Relaxed structures from a DFT study of Ag substituting for Al at the Σ5 (310)[001] symmetric tilt grain boundary in CsCl-type RuAl

They can include metastable forms and reference structures, such as a clean host or a free molecule. Learned potentials proposed many of the starting structures, and made any amorphous part.

A periodic cell (AgAl77Ru78), relaxed in r2SCAN with the first 24 atoms held:
156
Lattice="8.9491 0 0 0 9.4332 0 0 0 25.0331" pbc="T T T"
Ru 1.492 8.683 0.612
Ru 4.475 8.683 0.612
Ru 7.458 8.683 0.612
Al 0 4.099 0.861
Al 2.983 4.099 0.861
Al 5.966 4.099 0.861
Ru 1.492 5.923 1.692
Ru 4.475 5.923 1.692
Ru 7.458 5.923 1.692
Al 0 0.98 1.961
Al 2.983 0.98 1.961
Al 5.966 0.98 1.961
Al 0 8.631 23.527
Al 2.983 8.631 23.527
Al 5.966 8.631 23.527
Ru 1.492 3.82 23.87
Ru 4.475 3.82 23.87
Ru 7.458 3.82 23.87
Al 0 1.786 24.472
Al 2.983 1.786 24.472
Al 5.966 1.786 24.472
Ru 0 6.539 24.729
Ru 2.983 6.539 24.729
Ru 5.966 6.539 24.729
Ru 1.491 2.955 2.539
Ru 4.474 2.955 2.539
Ru 7.457 2.955 2.539
Al 0 7.748 2.63
Al 2.983 7.749 2.628
Al 5.966 7.749 2.628
Al 0 4.801 3.621
Al 2.983 4.8 3.62
Al 5.966 4.8 3.62
Ru 1.492 0.095 3.685
Ru 4.475 0.095 3.683
Ru 7.457 0.095 3.685
Al 0.001 2.023 4.533
Al 2.988 2.021 4.535
Al 5.963 2.021 4.535
Ru 1.493 6.708 4.483
Ru 4.475 6.708 4.481
Ru 7.456 6.709 4.484
Ru 1.494 3.856 5.485
Ru 4.475 3.859 5.486
Ru 7.456 3.856 5.485
Al 0.001 8.535 5.545
Al 2.984 8.537 5.546
Al 5.966 8.537 5.546
Ru 1.496 1.024 6.421
Ru 4.476 1.019 6.431
Ru 7.456 1.024 6.421
Al 0.001 5.779 6.36
Al 2.983 5.781 6.36
Al 5.968 5.781 6.36
Al 0.002 2.862 7.38
Al 2.99 2.858 7.39
Al 5.963 2.858 7.39
Ru 1.493 7.604 7.408
Ru 4.476 7.603 7.404
Ru 7.459 7.604 7.408
Ru 1.498 4.793 8.217
Ru 4.477 4.797 8.225
Ru 7.456 4.793 8.218
Al 0.002 0.107 8.28
Al 2.985 0.092 8.307
Al 5.968 0.092 8.306
Al 0.002 6.549 9.315
Al 2.991 6.577 9.287
Al 5.961 6.577 9.286
Ru 1.492 1.95 9.353
Ru 4.477 1.95 9.372
Ru 7.462 1.95 9.352
Al 0.002 3.899 9.976
Al 2.989 3.916 9.992
Al 5.965 3.916 9.992
Ru 1.477 8.438 10.13
Ru 7.477 8.438 10.128
Ru 4.477 8.461 10.185
Al 0.002 0.755 11.047
Al 2.957 0.764 11.039
Al 5.998 0.764 11.038
Ru 1.503 5.528 11.3
Ru 7.45 5.528 11.299
Ru 4.477 5.593 11.338
Al 2.955 7.6 11.92
Al 5.998 7.6 11.919
Ru 0.002 2.912 12.2
Ru 2.974 2.91 12.201
Ru 5.978 2.909 12.201
Ag 0.001 7.71 12.31
Ru 4.478 0.785 13.144
Ru 1.492 0.855 13.184
Ru 7.463 0.855 13.184
Al 0.002 5.343 13.361
Al 2.973 5.36 13.374
Al 5.982 5.36 13.373
Ru 1.496 3.546 14.209
Ru 4.477 3.544 14.193
Ru 7.457 3.546 14.209
Al 2.975 8.489 14.459
Al 5.98 8.489 14.459
Al 0.003 8.532 14.55
Ru 4.478 6.51 15.045
Ru 1.484 6.512 15.064
Ru 7.471 6.512 15.065
Al 0.002 1.732 15.186
Al 2.994 1.719 15.159
Al 5.96 1.719 15.159
Al 0.002 4.652 16.137
Al 2.987 4.66 16.129
Al 5.968 4.66 16.129
Ru 1.508 9.367 16.232
Ru 4.477 9.351 16.2
Ru 7.446 9.367 16.232
Ru 1.499 2.749 17.013
Ru 4.477 2.75 17.005
Ru 7.455 2.749 17.014
Al 2.989 7.42 17.047
Al 5.965 7.42 17.048
Al 0.002 7.427 17.067
Ru 1.495 5.581 18.007
Ru 4.477 5.581 18.004
Ru 7.458 5.581 18.007
Al 0.002 0.91 18.077
Al 2.997 0.907 18.073
Al 5.956 0.907 18.074
Al 0.001 3.66 18.893
Al 2.987 3.661 18.893
Al 5.965 3.661 18.893
Ru 1.495 8.41 18.95
Ru 4.476 8.406 18.946
Ru 7.456 8.41 18.95
Ru 1.494 1.825 19.932
Ru 4.475 1.827 19.934
Ru 7.456 1.825 19.932
Al 0.001 6.557 19.908
Al 2.984 6.556 19.908
Al 5.967 6.556 19.908
Ru 1.492 4.621 20.761
Ru 4.475 4.621 20.762
Ru 7.458 4.621 20.761
Al 0.001 9.33 20.819
Al 2.985 9.33 20.819
Al 5.965 9.33 20.819
Al 0.001 2.834 21.819
Al 2.983 2.835 21.822
Al 5.967 2.835 21.822
Ru 1.492 7.456 21.868
Ru 4.475 7.457 21.866
Ru 7.458 7.456 21.868
Al 0 5.494 22.532
Al 2.983 5.494 22.533
Al 5.966 5.494 22.533
Ru 1.492 0.957 22.7
Ru 4.475 0.957 22.7
Ru 7.458 0.957 22.7

A periodic cell (AgAl77Ru78), relaxed in r2SCAN with the first 24 atoms held:
156
Lattice="8.9491 0 0 0 9.4332 0 0 0 25.0331" pbc="T T T"
Ru 1.492 8.683 0.612
Ru 4.475 8.683 0.612
Ru 7.458 8.683 0.612
Al 0 4.099 0.861
Al 2.983 4.099 0.861
Al 5.966 4.099 0.861
Ru 1.492 5.923 1.692
Ru 4.475 5.923 1.692
Ru 7.458 5.923 1.692
Al 0 0.98 1.961
Al 2.983 0.98 1.961
Al 5.966 0.98 1.961
Al 0 8.631 23.527
Al 2.983 8.631 23.527
Al 5.966 8.631 23.527
Ru 1.492 3.82 23.87
Ru 4.475 3.82 23.87
Ru 7.458 3.82 23.87
Al 0 1.786 24.472
Al 2.983 1.786 24.472
Al 5.966 1.786 24.472
Ru 0 6.539 24.729
Ru 2.983 6.539 24.729
Ru 5.966 6.539 24.729
Ru 1.492 2.959 2.539
Ru 4.475 2.959 2.539
Ru 7.458 2.959 2.539
Al 0 7.753 2.627
Al 2.983 7.753 2.627
Al 5.966 7.753 2.627
Al 0 4.811 3.617
Al 2.983 4.811 3.617
Al 5.966 4.811 3.617
Ru 1.492 0.105 3.683
Ru 4.475 0.105 3.683
Ru 7.458 0.104 3.683
Al 0.001 2.035 4.532
Al 2.984 2.036 4.532
Al 5.967 2.036 4.532
Ru 1.492 6.721 4.479
Ru 4.475 6.721 4.479
Ru 7.457 6.721 4.479
Ru 1.492 3.877 5.48
Ru 4.476 3.877 5.482
Ru 7.459 3.877 5.481
Al 0.001 8.556 5.541
Al 2.984 8.557 5.54
Al 5.966 8.557 5.541
Ru 1.493 1.048 6.42
Ru 4.476 1.049 6.42
Ru 7.459 1.048 6.42
Al 0.001 5.802 6.359
Al 2.983 5.802 6.358
Al 5.968 5.802 6.358
Al 0.002 2.894 7.38
Al 2.984 2.895 7.38
Al 5.969 2.895 7.38
Ru 1.495 7.632 7.397
Ru 4.476 7.632 7.4
Ru 7.457 7.632 7.397
Ru 1.495 4.83 8.224
Ru 4.477 4.836 8.223
Ru 7.459 4.831 8.224
Al 0.002 0.126 8.291
Al 2.986 0.128 8.288
Al 5.967 0.128 8.288
Ru 1.491 1.992 9.342
Ru 4.478 1.998 9.341
Ru 7.463 1.992 9.342
Al 0.002 6.614 9.274
Al 2.984 6.616 9.288
Al 5.969 6.616 9.288
Al 0.002 3.953 9.992
Al 2.991 3.956 9.993
Al 5.964 3.955 9.993
Ru 1.499 8.499 10.159
Ru 4.477 8.5 10.165
Ru 7.456 8.499 10.159
Al 0.003 0.817 11.036
Al 2.993 0.828 11.008
Al 5.962 0.828 11.008
Ru 1.5 5.597 11.33
Ru 4.477 5.639 11.33
Ru 7.454 5.598 11.331
Al 0.003 7.597 11.864
Al 2.988 7.663 11.935
Al 5.966 7.663 11.935
Ru 3.019 2.943 12.207
Ru 5.934 2.944 12.207
Ru -0.001 2.957 12.212
Ru 4.478 0.777 13.137
Ru 1.539 0.886 13.106
Ru 7.415 0.885 13.105
Al 0.003 5.395 13.412
Al 2.985 5.38 13.392
Al 5.968 5.38 13.392
Ru 1.501 3.54 14.211
Ru 4.477 3.531 14.221
Ru 7.452 3.54 14.213
Ag 0.002 8.368 14.164
Al 2.953 8.456 14.479
Al 6.002 8.456 14.48
Al 0.002 1.68 15.122
Ru 4.477 6.488 15.094
Al 2.98 1.686 15.158
Al 5.974 1.686 15.158
Ru 1.516 6.426 15.162
Ru 7.439 6.426 15.163
Al 0.002 4.593 16.164
Al 3.002 4.606 16.16
Al 5.951 4.606 16.16
Ru 1.466 9.326 16.226
Ru 4.477 9.328 16.198
Ru 7.488 9.326 16.227
Ru 1.494 2.7 17.013
Ru 4.477 2.703 17.013
Ru 7.459 2.699 17.013
Al 0.002 7.39 17.072
Al 2.989 7.409 17.078
Al 5.963 7.408 17.078
Ru 1.497 5.542 18.027
Ru 7.456 5.542 18.026
Ru 4.476 5.554 18.026
Al 0.002 0.878 18.093
Al 2.982 0.863 18.063
Al 5.97 0.863 18.063
Al 0.001 3.627 18.898
Al 2.987 3.627 18.897
Al 5.964 3.627 18.897
Ru 1.493 8.386 18.958
Ru 4.475 8.386 18.96
Ru 7.458 8.386 18.958
Ru 1.497 1.804 19.935
Ru 4.475 1.798 19.928
Ru 7.454 1.804 19.935
Al 0.001 6.534 19.917
Al 2.983 6.537 19.919
Al 5.968 6.537 19.919
Ru 1.493 4.601 20.767
Ru 4.475 4.604 20.767
Ru 7.457 4.601 20.767
Al 0 9.316 20.824
Al 2.984 9.315 20.825
Al 5.966 9.315 20.825
Al 0 2.822 21.821
Al 2.987 2.822 21.82
Al 5.963 2.822 21.82
Ru 1.49 7.446 21.871
Ru 4.475 7.445 21.875
Ru 7.459 7.445 21.871
Al 0 5.484 22.535
Al 2.983 5.485 22.535
Al 5.967 5.485 22.535
Ru 1.492 0.952 22.702
Ru 4.475 0.951 22.704
Ru 7.458 0.952 22.702

A periodic cell (AgAl77Ru78), relaxed in r2SCAN with the first 24 atoms held:
156
Lattice="8.9491 0 0 0 9.4332 0 0 0 25.0331" pbc="T T T"
Ru 1.492 8.683 0.612
Ru 4.475 8.683 0.612
Ru 7.458 8.683 0.612
Al 0 4.099 0.861
Al 2.983 4.099 0.861
Al 5.966 4.099 0.861
Ru 1.492 5.923 1.692
Ru 4.475 5.923 1.692
Ru 7.458 5.923 1.692
Al 0 0.98 1.961
Al 2.983 0.98 1.961
Al 5.966 0.98 1.961
Al 0 8.631 23.527
Al 2.983 8.631 23.527
Al 5.966 8.631 23.527
Ru 1.492 3.82 23.87
Ru 4.475 3.82 23.87
Ru 7.458 3.82 23.87
Al 0 1.786 24.472
Al 2.983 1.786 24.472
Al 5.966 1.786 24.472
Ru 0 6.539 24.729
Ru 2.983 6.539 24.729
Ru 5.966 6.539 24.729
Ru 1.492 2.958 2.533
Ru 4.475 2.96 2.536
Ru 7.457 2.958 2.533
Al 0 7.753 2.625
Al 2.983 7.753 2.626
Al 5.966 7.753 2.626
Al 0 4.811 3.611
Al 2.984 4.812 3.612
Al 5.966 4.812 3.612
Ru 1.492 0.105 3.679
Ru 4.475 0.105 3.679
Ru 7.458 0.105 3.679
Al 0.001 2.036 4.526
Al 2.985 2.036 4.527
Al 5.966 2.036 4.527
Ru 1.49 6.72 4.477
Ru 4.475 6.72 4.476
Ru 7.459 6.72 4.477
Ru 1.492 3.877 5.472
Ru 4.476 3.879 5.476
Ru 7.459 3.877 5.472
Al 0.001 8.56 5.533
Al 2.986 8.559 5.533
Al 5.965 8.559 5.534
Ru 1.493 1.05 6.413
Ru 4.476 1.049 6.414
Ru 7.46 1.05 6.414
Al 0.002 5.798 6.359
Al 2.983 5.803 6.355
Al 5.969 5.803 6.354
Al 0.002 2.902 7.374
Al 2.984 2.896 7.371
Al 5.969 2.896 7.371
Ru 1.494 7.64 7.386
Ru 4.476 7.634 7.391
Ru 7.459 7.639 7.386
Ru 1.501 4.828 8.213
Ru 4.477 4.829 8.216
Ru 7.454 4.828 8.213
Al 0.003 0.134 8.283
Al 2.987 0.127 8.282
Al 5.967 0.127 8.282
Al 0.003 6.624 9.246
Ru 1.501 2.001 9.33
Ru 4.478 1.991 9.328
Ru 7.454 2.001 9.329
Al 2.998 6.623 9.265
Al 5.956 6.623 9.266
Al 0.003 3.938 10.014
Al 3.002 3.951 9.996
Al 5.953 3.951 9.996
Ru 1.498 8.513 10.149
Ru 7.457 8.513 10.149
Ru 4.478 8.503 10.168
Al 0.003 0.837 10.996
Al 2.988 0.831 11.006
Al 5.968 0.832 11.006
Ru 1.524 5.645 11.175
Ru 7.43 5.645 11.175
Ru 4.477 5.605 11.38
Al 0.003 7.676 11.899
Al 2.977 7.658 11.921
Al 5.977 7.658 11.921
Ru 2.939 2.926 12.217
Ru 6.011 2.926 12.217
Ru 0.002 2.886 12.286
Ru 1.5 0.716 13.131
Ru 7.456 0.715 13.13
Ru 4.478 0.77 13.126
Ag 0.002 5.558 13.305
Al 2.89 5.363 13.375
Al 6.064 5.363 13.376
Ru 4.476 3.541 14.188
Ru 1.462 3.495 14.258
Ru 7.49 3.494 14.258
Al 0.002 8.375 14.486
Al 2.982 8.41 14.474
Al 5.972 8.411 14.474
Al 2.995 1.68 15.132
Al 5.959 1.679 15.132
Ru 4.477 6.443 15.064
Al 0.002 1.635 15.158
Ru 1.52 6.456 15.244
Ru 7.434 6.457 15.244
Al 0.002 4.599 16.185
Al 3.006 4.595 16.169
Al 5.948 4.595 16.169
Ru 1.499 9.314 16.208
Ru 4.477 9.325 16.189
Ru 7.455 9.314 16.208
Ru 1.498 2.691 17.015
Ru 4.477 2.694 17.01
Ru 7.456 2.691 17.015
Al 0.002 7.413 17.124
Al 3.015 7.409 17.097
Al 5.938 7.409 17.097
Ru 1.502 5.547 18.046
Ru 4.476 5.543 18.034
Ru 7.451 5.547 18.047
Al 0.002 0.86 18.073
Al 2.989 0.859 18.07
Al 5.964 0.859 18.07
Al 0.001 3.621 18.9
Al 2.985 3.619 18.901
Al 5.966 3.619 18.901
Ru 1.496 8.387 18.974
Ru 4.476 8.386 18.973
Ru 7.455 8.387 18.974
Ru 1.492 1.798 19.932
Ru 4.475 1.799 19.93
Ru 7.459 1.799 19.932
Al 0.001 6.537 19.928
Al 2.987 6.538 19.929
Al 5.964 6.538 19.929
Ru 1.492 4.599 20.77
Ru 4.475 4.601 20.769
Ru 7.457 4.6 20.77
Al 0 9.314 20.83
Al 2.985 9.317 20.832
Al 5.965 9.317 20.832
Al 0 2.82 21.82
Al 2.985 2.819 21.82
Al 5.965 2.819 21.82
Ru 1.492 7.442 21.881
Ru 4.475 7.444 21.882
Ru 7.458 7.442 21.881
Al 0 5.481 22.538
Al 2.984 5.482 22.538
Al 5.965 5.482 22.538
Ru 1.492 0.952 22.705
Ru 4.475 0.951 22.706
Ru 7.458 0.952 22.705

A periodic cell (AgAl77Ru78), relaxed in r2SCAN with the first 24 atoms held:
156
Lattice="8.9491 0 0 0 9.4332 0 0 0 25.0331" pbc="T T T"
Ru 1.492 8.683 0.612
Ru 4.475 8.683 0.612
Ru 7.458 8.683 0.612
Al 0 4.099 0.861
Al 2.983 4.099 0.861
Al 5.966 4.099 0.861
Ru 1.492 5.923 1.692
Ru 4.475 5.923 1.692
Ru 7.458 5.923 1.692
Al 0 0.98 1.961
Al 2.983 0.98 1.961
Al 5.966 0.98 1.961
Al 0 8.631 23.527
Al 2.983 8.631 23.527
Al 5.966 8.631 23.527
Ru 1.492 3.82 23.87
Ru 4.475 3.82 23.87
Ru 7.458 3.82 23.87
Al 0 1.786 24.472
Al 2.983 1.786 24.472
Al 5.966 1.786 24.472
Ru 0 6.539 24.729
Ru 2.983 6.539 24.729
Ru 5.966 6.539 24.729
Ru 1.492 2.961 2.54
Ru 4.475 2.961 2.54
Ru 7.458 2.961 2.54
Al 0 7.753 2.628
Al 2.983 7.753 2.629
Al 5.966 7.753 2.629
Al 0.001 4.814 3.618
Al 2.983 4.814 3.618
Al 5.967 4.814 3.618
Ru 1.492 0.106 3.683
Ru 4.475 0.106 3.682
Ru 7.458 0.106 3.683
Al 0.001 2.04 4.531
Al 2.984 2.04 4.53
Al 5.967 2.04 4.53
Ru 1.491 6.723 4.481
Ru 4.475 6.723 4.482
Ru 7.459 6.723 4.481
Ru 1.492 3.883 5.482
Ru 4.476 3.883 5.482
Ru 7.459 3.883 5.482
Al 0.001 8.562 5.541
Al 2.986 8.561 5.541
Al 5.965 8.561 5.541
Ru 1.494 1.056 6.418
Ru 4.476 1.056 6.418
Ru 7.459 1.056 6.418
Al 0.002 5.803 6.365
Al 2.986 5.802 6.366
Al 5.966 5.802 6.366
Al 0.002 2.908 7.379
Al 2.986 2.913 7.378
Al 5.967 2.913 7.378
Ru 1.494 7.636 7.397
Ru 4.476 7.635 7.4
Ru 7.459 7.636 7.398
Ru 1.494 4.842 8.237
Ru 4.477 4.844 8.246
Ru 7.46 4.842 8.238
Al 0.003 0.138 8.284
Al 2.985 0.132 8.281
Al 5.969 0.132 8.281
Ru 1.502 2.014 9.331
Ru 4.478 2.009 9.32
Ru 7.454 2.014 9.331
Al 0.002 6.63 9.295
Al 2.977 6.626 9.297
Al 5.977 6.626 9.298
Al 0.003 3.956 10.01
Al 2.987 3.965 10.027
Al 5.968 3.965 10.026
Ru 1.492 8.514 10.144
Ru 7.463 8.514 10.144
Ru 4.478 8.491 10.155
Al 3 0.834 10.97
Al 5.956 0.834 10.969
Al 0.003 0.872 10.993
Ru 1.479 5.637 11.339
Ru 7.475 5.638 11.339
Ru 4.477 5.666 11.344
Al 0.003 7.743 11.959
Al 2.949 7.722 11.951
Al 6.005 7.723 11.951
Ru 2.921 2.898 12.226
Ru 6.027 2.898 12.226
Ru 0.001 2.976 12.241
Ru 1.542 0.432 12.998
Ru 7.413 0.434 12.998
Ru 4.478 0.779 13.097
Al 0.003 5.411 13.39
Al 2.999 5.394 13.365
Al 5.954 5.394 13.365
Ru 4.475 3.53 14.184
Ru 1.521 3.614 14.229
Ru 7.43 3.612 14.228
Al 0.002 8.403 14.528
Al 2.998 8.416 14.493
Al 5.956 8.417 14.493
Ag 0.003 1.616 14.957
Al 2.979 1.667 15.091
Al 5.974 1.667 15.092
Ru 1.506 6.458 15.122
Ru 4.477 6.458 15.1
Ru 7.448 6.457 15.121
Al 0.002 4.63 16.17
Al 3.007 4.61 16.164
Al 5.946 4.61 16.164
Ru 4.477 9.321 16.208
Ru 1.52 9.295 16.266
Ru 7.434 9.294 16.266
Ru 1.493 2.689 16.962
Ru 4.476 2.693 16.995
Ru 7.46 2.688 16.962
Al 0.002 7.374 17.094
Al 2.999 7.381 17.086
Al 5.954 7.381 17.085
Ru 1.5 5.533 18.033
Ru 4.476 5.54 18.036
Ru 7.452 5.533 18.032
Al 0.002 0.871 18.088
Al 2.998 0.875 18.082
Al 5.954 0.875 18.082
Al 0.001 3.61 18.877
Al 2.983 3.612 18.883
Al 5.968 3.612 18.884
Ru 1.499 8.375 18.962
Ru 4.476 8.378 18.968
Ru 7.451 8.375 18.962
Ru 1.495 1.8 19.931
Ru 4.475 1.802 19.936
Ru 7.456 1.799 19.931
Al 0.001 6.532 19.918
Al 2.983 6.532 19.926
Al 5.967 6.532 19.926
Ru 1.49 4.595 20.762
Ru 4.475 4.595 20.763
Ru 7.459 4.595 20.762
Al 0 9.31 20.825
Al 2.983 9.311 20.828
Al 5.966 9.311 20.828
Al 0 2.819 21.82
Al 2.983 2.822 21.823
Al 5.967 2.822 21.823
Ru 1.491 7.442 21.875
Ru 4.475 7.442 21.878
Ru 7.459 7.442 21.875
Al 0 5.481 22.534
Al 2.983 5.48 22.533
Al 5.967 5.48 22.533
Ru 1.492 0.951 22.7
Ru 4.475 0.95 22.703
Ru 7.458 0.951 22.701

A periodic cell (AgAl77Ru78), relaxed in r2SCAN with the first 24 atoms held:
156
Lattice="8.9491 0 0 0 9.4332 0 0 0 25.0331" pbc="T T T"
Ru 1.492 8.683 0.612
Ru 4.475 8.683 0.612
Ru 7.458 8.683 0.612
Al 0 4.099 0.861
Al 2.983 4.099 0.861
Al 5.966 4.099 0.861
Ru 1.492 5.923 1.692
Ru 4.475 5.923 1.692
Ru 7.458 5.923 1.692
Al 0 0.98 1.961
Al 2.983 0.98 1.961
Al 5.966 0.98 1.961
Al 0 8.631 23.527
Al 2.983 8.631 23.527
Al 5.966 8.631 23.527
Ru 1.492 3.82 23.87
Ru 4.475 3.82 23.87
Ru 7.458 3.82 23.87
Al 0 1.786 24.472
Al 2.983 1.786 24.472
Al 5.966 1.786 24.472
Ru 0 6.539 24.729
Ru 2.983 6.539 24.729
Ru 5.966 6.539 24.729
Ru 1.49 2.956 2.54
Ru 4.475 2.956 2.536
Ru 7.458 2.956 2.54
Al 0 7.75 2.628
Al 2.982 7.752 2.623
Al 5.968 7.752 2.624
Al 0 4.804 3.619
Al 2.981 4.802 3.614
Al 5.969 4.802 3.614
Ru 1.49 0.099 3.683
Ru 4.475 0.097 3.68
Ru 7.458 0.099 3.683
Al 0.001 2.025 4.536
Al 2.985 2.025 4.531
Al 5.966 2.025 4.531
Ru 1.496 6.713 4.477
Ru 4.475 6.713 4.471
Ru 7.453 6.713 4.478
Ru 1.499 3.858 5.486
Ru 4.475 3.866 5.475
Ru 7.452 3.858 5.486
Al 0 8.54 5.547
Al 2.985 8.542 5.54
Al 5.965 8.542 5.54
Al 0.002 5.795 6.342
Ru 1.498 1.024 6.42
Ru 4.476 1.028 6.418
Ru 7.454 1.024 6.421
Al 2.998 5.8 6.35
Al 5.953 5.8 6.35
Al 0.002 2.859 7.377
Al 2.999 2.861 7.377
Al 5.953 2.861 7.377
Ru 1.498 7.617 7.421
Ru 4.476 7.623 7.399
Ru 7.453 7.616 7.422
Ru 1.524 4.788 8.177
Ru 4.477 4.809 8.225
Ru 7.43 4.787 8.177
Al 0.002 0.125 8.301
Al 2.995 0.115 8.301
Al 5.958 0.114 8.301
Ru 1.501 1.988 9.348
Ru 7.454 1.987 9.348
Al 2.996 6.606 9.302
Al 5.957 6.606 9.302
Ru 4.477 1.988 9.35
Ag 0.002 6.555 9.366
Al 0.002 3.942 9.986
Al 2.983 3.945 10.003
Al 5.971 3.945 10.003
Ru 1.517 8.526 10.19
Ru 4.477 8.491 10.196
Ru 7.437 8.526 10.19
Al 0.003 0.827 11.024
Al 3 0.827 11.033
Al 5.955 0.827 11.033
Ru 4.477 5.608 11.345
Ru 1.518 5.557 11.428
Ru 7.436 5.556 11.429
Al 0.002 7.647 11.944
Al 2.982 7.652 11.959
Al 5.972 7.651 11.959
Ru 0 2.929 12.21
Ru 2.989 2.928 12.219
Ru 5.961 2.928 12.219
Ru 1.494 0.78 13.146
Ru 7.461 0.781 13.146
Ru 4.478 0.759 13.154
Al 0.002 5.369 13.423
Al 3.017 5.37 13.42
Al 5.936 5.37 13.42
Ru 1.5 3.541 14.215
Ru 4.476 3.524 14.231
Ru 7.452 3.542 14.215
Al 0.002 8.466 14.475
Al 2.983 8.466 14.485
Al 5.97 8.466 14.485
Al 0.002 1.707 15.146
Ru 1.497 6.494 15.092
Ru 4.477 6.498 15.114
Ru 7.457 6.494 15.092
Al 2.982 1.697 15.156
Al 5.971 1.697 15.156
Al 0.002 4.637 16.154
Al 2.985 4.636 16.158
Al 5.967 4.636 16.158
Ru 1.49 9.347 16.209
Ru 4.477 9.346 16.214
Ru 7.463 9.347 16.209
Ru 1.492 2.728 17.009
Ru 4.477 2.726 17.014
Ru 7.461 2.728 17.009
Al 0.002 7.419 17.07
Al 2.981 7.421 17.076
Al 5.971 7.421 17.076
Ru 1.492 5.57 18.021
Ru 4.476 5.571 18.025
Ru 7.46 5.57 18.02
Al 0.001 0.891 18.071
Al 2.983 0.889 18.072
Al 5.97 0.89 18.072
Al 0.001 3.646 18.894
Al 2.983 3.646 18.895
Al 5.968 3.646 18.895
Ru 1.491 8.402 18.957
Ru 4.475 8.402 18.959
Ru 7.46 8.402 18.957
Ru 1.492 1.816 19.931
Ru 4.475 1.816 19.932
Ru 7.458 1.817 19.931
Al 0.001 6.55 19.917
Al 2.983 6.55 19.917
Al 5.968 6.55 19.917
Ru 1.492 4.613 20.765
Ru 4.475 4.612 20.765
Ru 7.458 4.613 20.765
Al 0.001 9.326 20.824
Al 2.983 9.325 20.824
Al 5.967 9.325 20.824
Al 0.001 2.829 21.82
Al 2.983 2.829 21.821
Al 5.967 2.829 21.821
Ru 1.492 7.452 21.872
Ru 4.475 7.452 21.872
Ru 7.458 7.452 21.872
Al 0 5.49 22.535
Al 2.983 5.489 22.534
Al 5.966 5.489 22.534
Ru 1.492 0.955 22.702
Ru 4.475 0.955 22.702
Ru 7.458 0.955 22.702
